Relaxed structures from a DFT study of the etch step *MoO2Cl + *Cl → MoO2Cl2(g) (the Mo is an adatom, and takes Cl from the terrace) on Mo(110) with 5.4 Cl per nm² on its terrace

They can include metastable forms and reference structures, such as a clean host or a free molecule. Learned potentials proposed many of the starting structures, and made any amorphous part.

A slab (Cl7Mo65O2), relaxed in r2SCAN+rVV10 with the first 32 atoms held:
74
Lattice="10.8912 0 0 -3.6304 10.2683 0 0 0 22.5" pbc="T T F"
Mo 0.908 1.284 6
Mo 3.63 1.284 6
Mo 6.353 1.284 6
Mo 9.076 1.284 6
Mo 0 3.851 6
Mo 2.723 3.851 6
Mo 5.446 3.851 6
Mo 8.168 3.851 6
Mo -0.908 6.418 6
Mo 1.815 6.418 6
Mo 4.538 6.418 6
Mo 7.261 6.418 6
Mo -1.815 8.985 6
Mo 0.908 8.985 6
Mo 3.63 8.985 6
Mo 6.353 8.985 6
Mo 0 0 8.223
Mo 2.723 0 8.223
Mo 5.446 0 8.223
Mo 8.168 0 8.223
Mo -0.908 2.567 8.223
Mo 1.815 2.567 8.223
Mo 4.538 2.567 8.223
Mo 7.261 2.567 8.223
Mo -1.815 5.134 8.223
Mo 0.908 5.134 8.223
Mo 3.63 5.134 8.223
Mo 6.353 5.134 8.223
Mo -2.723 7.701 8.223
Mo 0 7.701 8.223
Mo 2.723 7.701 8.223
Mo 5.446 7.701 8.223
Mo 3.626 1.293 10.427
Mo -0.006 3.834 10.421
Mo 5.451 3.841 10.429
Mo 1.798 6.41 10.441
Mo 4.543 6.43 10.442
Mo 7.245 6.415 10.418
Mo -0.921 6.455 10.446
Mo -1.787 8.965 10.448
Mo 0.887 8.984 10.432
Mo 3.648 9.012 10.389
Mo 0.92 1.284 10.47
Mo 6.368 1.284 10.457
Mo 9.067 1.297 10.536
Mo 2.711 3.845 10.483
Mo 8.167 3.85 10.472
Mo 6.356 8.989 10.472
Mo 5.474 0.008 12.544
Mo 9.037 5.112 12.512
Mo -3.548 10.242 12.518
Mo 4.551 2.527 12.58
Mo 0.821 5.136 12.551
Mo 6.269 5.172 12.631
Mo 2.713 7.728 12.554
Mo 5.374 7.758 12.613
Mo 2.821 0.072 12.666
Mo -0.824 2.532 12.731
Mo 1.743 2.664 12.736
Mo 7.113 2.653 12.719
Mo 3.684 5.088 12.656
Mo 8.099 7.593 12.663
Mo 4.57 10.2 12.731
Mo -0.007 7.686 12.756
O 2.193 4.478 13.982
O 0.27 6.233 14.238
Cl 8.685 3.691 14.528
Cl -1.47 8.734 14.525
Cl 9.881 0.68 14.573
Cl 6.677 0.849 14.559
Cl 3.133 1.745 14.597
Mo 2.171 6.475 14.557
Cl 6.544 6.787 14.591
Cl 3.114 7.569 16.307

A slab (Cl7Mo65O2), relaxed in r2SCAN+rVV10 with the first 32 atoms held:
74
Lattice="10.8912 0 0 -3.6304 10.2683 0 0 0 22.5" pbc="T T F"
Mo 0.908 1.284 6
Mo 3.63 1.284 6
Mo 6.353 1.284 6
Mo 9.076 1.284 6
Mo 0 3.851 6
Mo 2.723 3.851 6
Mo 5.446 3.851 6
Mo 8.168 3.851 6
Mo -0.908 6.418 6
Mo 1.815 6.418 6
Mo 4.538 6.418 6
Mo 7.261 6.418 6
Mo -1.815 8.985 6
Mo 0.908 8.985 6
Mo 3.63 8.985 6
Mo 6.353 8.985 6
Mo 0 0 8.223
Mo 2.723 0 8.223
Mo 5.446 0 8.223
Mo 8.168 0 8.223
Mo -0.908 2.567 8.223
Mo 1.815 2.567 8.223
Mo 4.538 2.567 8.223
Mo 7.261 2.567 8.223
Mo -1.815 5.134 8.223
Mo 0.908 5.134 8.223
Mo 3.63 5.134 8.223
Mo 6.353 5.134 8.223
Mo -2.723 7.701 8.223
Mo 0 7.701 8.223
Mo 2.723 7.701 8.223
Mo 5.446 7.701 8.223
Mo 3.648 1.29 10.415
Mo 6.352 1.293 10.43
Mo 5.444 3.832 10.4
Mo 8.165 3.86 10.441
Mo 4.536 6.429 10.428
Mo 7.243 6.412 10.415
Mo 0.899 8.974 10.419
Mo 3.677 9.016 10.43
Mo 0.932 1.276 10.463
Mo 9.081 1.292 10.501
Mo -0.006 3.843 10.454
Mo 2.717 3.852 10.471
Mo -0.9 6.434 10.464
Mo 1.797 6.406 10.471
Mo -1.813 8.984 10.462
Mo 6.37 8.983 10.522
Mo 6.26 5.162 12.537
Mo 2.864 0.035 12.614
Mo 8.136 0.014 12.607
Mo -0.8 2.503 12.615
Mo 1.752 2.603 12.603
Mo 4.537 2.557 12.565
Mo 3.673 5.091 12.64
Mo 9.056 5.068 12.551
Mo 8.138 7.487 12.619
Mo 2.748 7.739 12.571
Mo 1.823 10.256 12.566
Mo 10.873 0 12.695
Mo 7.207 2.627 12.687
Mo 0.9 5.138 12.663
Mo -0.053 7.716 12.692
Mo 5.407 7.711 12.775
O 2.505 4.872 14.3
O 0.227 6.563 14.362
Cl -1.975 9.082 14.434
Cl 6.608 0.961 14.537
Cl 3.1 1.837 14.543
Cl 8.842 3.49 14.526
Cl 6.707 6.479 14.6
Cl 5.722 9.523 14.607
Mo 2.071 6.674 14.658
Cl 2.986 7.852 16.381

A slab (Cl7Mo65O2), relaxed in r2SCAN+rVV10 with the first 32 atoms held:
74
Lattice="10.8912 0 0 -3.6304 10.2683 0 0 0 22.5" pbc="T T F"
Mo 0.908 1.284 6
Mo 3.63 1.284 6
Mo 6.353 1.284 6
Mo 9.076 1.284 6
Mo 0 3.851 6
Mo 2.723 3.851 6
Mo 5.446 3.851 6
Mo 8.168 3.851 6
Mo -0.908 6.418 6
Mo 1.815 6.418 6
Mo 4.538 6.418 6
Mo 7.261 6.418 6
Mo -1.815 8.985 6
Mo 0.908 8.985 6
Mo 3.63 8.985 6
Mo 6.353 8.985 6
Mo 0 0 8.223
Mo 2.723 0 8.223
Mo 5.446 0 8.223
Mo 8.168 0 8.223
Mo -0.908 2.567 8.223
Mo 1.815 2.567 8.223
Mo 4.538 2.567 8.223
Mo 7.261 2.567 8.223
Mo -1.815 5.134 8.223
Mo 0.908 5.134 8.223
Mo 3.63 5.134 8.223
Mo 6.353 5.134 8.223
Mo -2.723 7.701 8.223
Mo 0 7.701 8.223
Mo 2.723 7.701 8.223
Mo 5.446 7.701 8.223
Mo 3.625 1.294 10.429
Mo 6.347 1.285 10.433
Mo 5.464 3.859 10.416
Mo 1.811 6.415 10.438
Mo 4.552 6.426 10.445
Mo 0.896 8.985 10.439
Mo 3.65 9.004 10.428
Mo 6.362 8.972 10.436
Mo 0.923 1.278 10.49
Mo 9.067 1.303 10.496
Mo -0.005 3.818 10.455
Mo 2.744 3.841 10.454
Mo 8.15 3.868 10.468
Mo 7.256 6.42 10.452
Mo -0.919 6.451 10.46
Mo -1.801 8.986 10.469
Mo 4.568 2.545 12.529
Mo 0.884 5.066 12.482
Mo 10.858 0.061 12.609
Mo 9.955 2.579 12.606
Mo 6.304 5.17 12.592
Mo 2.696 7.65 12.593
Mo 5.394 7.736 12.632
Mo 8.079 7.744 12.643
Mo 1.839 10.247 12.595
Mo 4.59 10.184 12.577
Mo 2.874 0.005 12.655
Mo 7.16 2.589 12.696
Mo 3.647 5.084 12.682
Mo -1.72 5.224 12.653
Mo 0.027 7.716 12.772
Mo 1.837 2.624 12.85
O 2.155 4.474 14.031
O -0.146 6.011 14.006
Cl 6.945 0.718 14.541
Cl 8.551 3.646 14.531
Cl 0.215 1.563 14.604
Cl 3.446 1.727 14.593
Mo 1.821 6.455 14.552
Cl 6.559 6.752 14.596
Cl -1.407 8.716 14.565
Cl 2.481 7.654 16.354

A slab (Cl5Mo64), relaxed in r2SCAN+rVV10 with the first 32 atoms held:
69
Lattice="10.8912 0 0 -3.6304 10.2683 0 0 0 22.5" pbc="T T F"
Mo 0.908 1.284 6
Mo 3.63 1.284 6
Mo 6.353 1.284 6
Mo 9.076 1.284 6
Mo 0 3.851 6
Mo 2.723 3.851 6
Mo 5.446 3.851 6
Mo 8.168 3.851 6
Mo -0.908 6.418 6
Mo 1.815 6.418 6
Mo 4.538 6.418 6
Mo 7.261 6.418 6
Mo -1.815 8.985 6
Mo 0.908 8.985 6
Mo 3.63 8.985 6
Mo 6.353 8.985 6
Mo 0 0 8.223
Mo 2.723 0 8.223
Mo 5.446 0 8.223
Mo 8.168 0 8.223
Mo -0.908 2.567 8.223
Mo 1.815 2.567 8.223
Mo 4.538 2.567 8.223
Mo 7.261 2.567 8.223
Mo -1.815 5.134 8.223
Mo 0.908 5.134 8.223
Mo 3.63 5.134 8.223
Mo 6.353 5.134 8.223
Mo -2.723 7.701 8.223
Mo 0 7.701 8.223
Mo 2.723 7.701 8.223
Mo 5.446 7.701 8.223
Mo 3.63 1.297 10.448
Mo 6.352 1.278 10.443
Mo 0.018 3.847 10.45
Mo 2.734 3.847 10.444
Mo 5.481 3.865 10.448
Mo 8.167 3.865 10.446
Mo 1.812 6.418 10.445
Mo 4.537 6.412 10.438
Mo 6.347 8.966 10.417
Mo 0.929 1.279 10.495
Mo 9.067 1.286 10.461
Mo -0.905 6.427 10.46
Mo 7.258 6.414 10.458
Mo -1.821 8.982 10.473
Mo 0.881 8.975 10.455
Mo 3.625 8.987 10.452
Mo 4.493 2.581 12.55
Mo 10.831 0.018 12.63
Mo 9.955 2.595 12.56
Mo -1.779 5.073 12.59
Mo 0.903 5.117 12.578
Mo 3.616 5.129 12.57
Mo 6.285 5.183 12.607
Mo 0.069 7.648 12.626
Mo 2.722 7.688 12.566
Mo 5.474 7.689 12.579
Mo 8.122 7.786 12.598
Mo 4.6 10.216 12.588
Mo 1.861 10.255 12.604
Mo 7.227 2.544 12.69
Mo 1.772 2.583 12.743
Mo -0.764 10.26 12.684
Cl 7.607 4.357 14.537
Cl -1.281 8.5 14.535
Cl 6.959 0.785 14.557
Cl 0.07 1.629 14.589
Cl 3.306 1.732 14.58

A slab (Cl7Mo65O2), relaxed in r2SCAN+rVV10 with the first 32 atoms held:
74
Lattice="10.8912 0 0 -3.6304 10.2683 0 0 0 22.5" pbc="T T F"
Mo 0.908 1.284 6
Mo 3.63 1.284 6
Mo 6.353 1.284 6
Mo 9.076 1.284 6
Mo 0 3.851 6
Mo 2.723 3.851 6
Mo 5.446 3.851 6
Mo 8.168 3.851 6
Mo -0.908 6.418 6
Mo 1.815 6.418 6
Mo 4.538 6.418 6
Mo 7.261 6.418 6
Mo -1.815 8.985 6
Mo 0.908 8.985 6
Mo 3.63 8.985 6
Mo 6.353 8.985 6
Mo 0 0 8.223
Mo 2.723 0 8.223
Mo 5.446 0 8.223
Mo 8.168 0 8.223
Mo -0.908 2.567 8.223
Mo 1.815 2.567 8.223
Mo 4.538 2.567 8.223
Mo 7.261 2.567 8.223
Mo -1.815 5.134 8.223
Mo 0.908 5.134 8.223
Mo 3.63 5.134 8.223
Mo 6.353 5.134 8.223
Mo -2.723 7.701 8.223
Mo 0 7.701 8.223
Mo 2.723 7.701 8.223
Mo 5.446 7.701 8.223
Mo 0.882 1.297 10.428
Mo 3.632 1.258 10.424
Mo 9.101 1.288 10.435
Mo -0.009 3.831 10.436
Mo 8.169 3.868 10.441
Mo -0.889 6.412 10.422
Mo 4.53 6.417 10.448
Mo 7.287 6.443 10.446
Mo 6.36 8.977 10.446
Mo 6.371 1.28 10.462
Mo 2.714 3.857 10.47
Mo 5.426 3.862 10.46
Mo 1.811 6.412 10.461
Mo -1.808 8.986 10.476
Mo 0.94 8.967 10.517
Mo 3.632 8.988 10.452
Mo 2.678 0.071 12.519
Mo 4.492 2.524 12.529
Mo 0.787 5.188 12.522
Mo -2.595 7.668 12.535
Mo 4.556 10.233 12.524
Mo 7.266 2.492 12.644
Mo 9.914 2.587 12.562
Mo 6.347 5.16 12.614
Mo 5.483 7.693 12.641
Mo 0.003 0.012 12.723
Mo 1.843 2.532 12.713
Mo 9.054 5.057 12.665
Mo 0.01 7.729 12.725
Mo 2.888 7.663 12.671
Mo 3.656 5.109 12.762
Mo 5.47 0.061 12.851
O 5.825 1.938 14.043
O 3.31 3.413 13.995
Mo 5.331 3.906 14.518
Cl 1.49 6.505 14.508
Cl 7.035 8.456 14.529
Cl 0.206 1.805 14.595
Cl 3.427 9.359 14.578
Cl 0.084 9.536 14.583
Cl 7.689 4.889 14.879
Cl 4.541 5.421 16.087

A slab (Cl7Mo65O2), relaxed in r2SCAN+rVV10 with the first 32 atoms held:
74
Lattice="10.8912 0 0 -3.6304 10.2683 0 0 0 22.5" pbc="T T F"
Mo 0.908 1.284 6
Mo 3.63 1.284 6
Mo 6.353 1.284 6
Mo 9.076 1.284 6
Mo 0 3.851 6
Mo 2.723 3.851 6
Mo 5.446 3.851 6
Mo 8.168 3.851 6
Mo -0.908 6.418 6
Mo 1.815 6.418 6
Mo 4.538 6.418 6
Mo 7.261 6.418 6
Mo -1.815 8.985 6
Mo 0.908 8.985 6
Mo 3.63 8.985 6
Mo 6.353 8.985 6
Mo 0 0 8.223
Mo 2.723 0 8.223
Mo 5.446 0 8.223
Mo 8.168 0 8.223
Mo -0.908 2.567 8.223
Mo 1.815 2.567 8.223
Mo 4.538 2.567 8.223
Mo 7.261 2.567 8.223
Mo -1.815 5.134 8.223
Mo 0.908 5.134 8.223
Mo 3.63 5.134 8.223
Mo 6.353 5.134 8.223
Mo -2.723 7.701 8.223
Mo 0 7.701 8.223
Mo 2.723 7.701 8.223
Mo 5.446 7.701 8.223
Mo 3.623 1.282 10.443
Mo 6.356 1.282 10.432
Mo 2.688 3.819 10.446
Mo 5.473 3.844 10.435
Mo -0.019 3.854 10.448
Mo -0.887 6.422 10.448
Mo -1.803 8.972 10.369
Mo 0.892 8.965 10.421
Mo 3.651 8.995 10.42
Mo 0.89 1.285 10.476
Mo 9.058 1.301 10.535
Mo 8.166 3.864 10.455
Mo 1.827 6.398 10.457
Mo 4.555 6.442 10.501
Mo 7.256 6.433 10.472
Mo 6.354 8.99 10.471
Mo 5.495 0.016 12.514
Mo 9.073 5.094 12.535
Mo -3.519 10.166 12.522
Mo 4.508 2.492 12.602
Mo 1.724 2.59 12.602
Mo 3.68 5.015 12.576
Mo -2.709 7.664 12.619
Mo -0.112 7.787 12.601
Mo 2.707 7.812 12.64
Mo -0.867 10.248 12.607
Mo -0.872 2.573 12.705
Mo 7.122 2.654 12.666
Mo 0.913 5.134 12.737
Mo 4.58 10.256 12.698
Mo 6.333 5.094 12.751
Mo 5.333 7.745 12.751
O 1.166 7.032 13.946
O 3.885 7.753 14.325
Cl 9.916 0.708 14.527
Cl 6.664 0.857 14.537
Cl 3.004 1.584 14.538
Cl 8.619 3.703 14.55
Mo 2.873 6.05 14.53
Cl 6.884 7.004 14.606
Cl 4.806 4.568 15.022
Cl 1.155 4.442 15.23

A slab (Cl7Mo65O2), relaxed in r2SCAN+rVV10 with the first 32 atoms held:
74
Lattice="10.8912 0 0 -3.6304 10.2683 0 0 0 22.5" pbc="T T F"
Mo 0.908 1.284 6
Mo 3.63 1.284 6
Mo 6.353 1.284 6
Mo 9.076 1.284 6
Mo 0 3.851 6
Mo 2.723 3.851 6
Mo 5.446 3.851 6
Mo 8.168 3.851 6
Mo -0.908 6.418 6
Mo 1.815 6.418 6
Mo 4.538 6.418 6
Mo 7.261 6.418 6
Mo -1.815 8.985 6
Mo 0.908 8.985 6
Mo 3.63 8.985 6
Mo 6.353 8.985 6
Mo 0 0 8.223
Mo 2.723 0 8.223
Mo 5.446 0 8.223
Mo 8.168 0 8.223
Mo -0.908 2.567 8.223
Mo 1.815 2.567 8.223
Mo 4.538 2.567 8.223
Mo 7.261 2.567 8.223
Mo -1.815 5.134 8.223
Mo 0.908 5.134 8.223
Mo 3.63 5.134 8.223
Mo 6.353 5.134 8.223
Mo -2.723 7.701 8.223
Mo 0 7.701 8.223
Mo 2.723 7.701 8.223
Mo 5.446 7.701 8.223
Mo 0.877 1.294 10.422
Mo 3.628 1.253 10.419
Mo 9.101 1.295 10.44
Mo 2.714 3.844 10.448
Mo 8.155 3.866 10.437
Mo -0.889 6.409 10.449
Mo 4.539 6.404 10.443
Mo 7.295 6.426 10.443
Mo 6.371 1.282 10.46
Mo -0.009 3.857 10.483
Mo 5.422 3.858 10.457
Mo 1.819 6.413 10.462
Mo -1.816 8.986 10.465
Mo 0.927 8.986 10.477
Mo 3.621 8.986 10.459
Mo 6.352 8.972 10.452
Mo 2.656 0.047 12.511
Mo 4.479 2.517 12.52
Mo 0.916 5.182 12.534
Mo -2.665 7.698 12.523
Mo 4.538 10.248 12.538
Mo 9.887 2.607 12.575
Mo 6.386 5.163 12.605
Mo 2.836 7.726 12.588
Mo 5.485 7.707 12.611
Mo 0 0.029 12.738
Mo 1.815 2.492 12.7
Mo 7.246 2.498 12.655
Mo 0.016 7.72 12.689
Mo 9.044 5.076 12.76
Mo 3.626 5.173 12.786
Mo 5.443 0.033 12.859
O 3.259 3.346 13.969
O 5.806 1.946 14.056
Mo 5.234 3.919 14.465
Cl 7.014 8.475 14.548
Cl 0.181 1.825 14.607
Cl -0.199 5.938 14.595
Cl 3.377 9.321 14.584
Cl 0.067 9.496 14.576
Cl 7.484 4.872 14.989
Cl 3.975 5.819 15.289
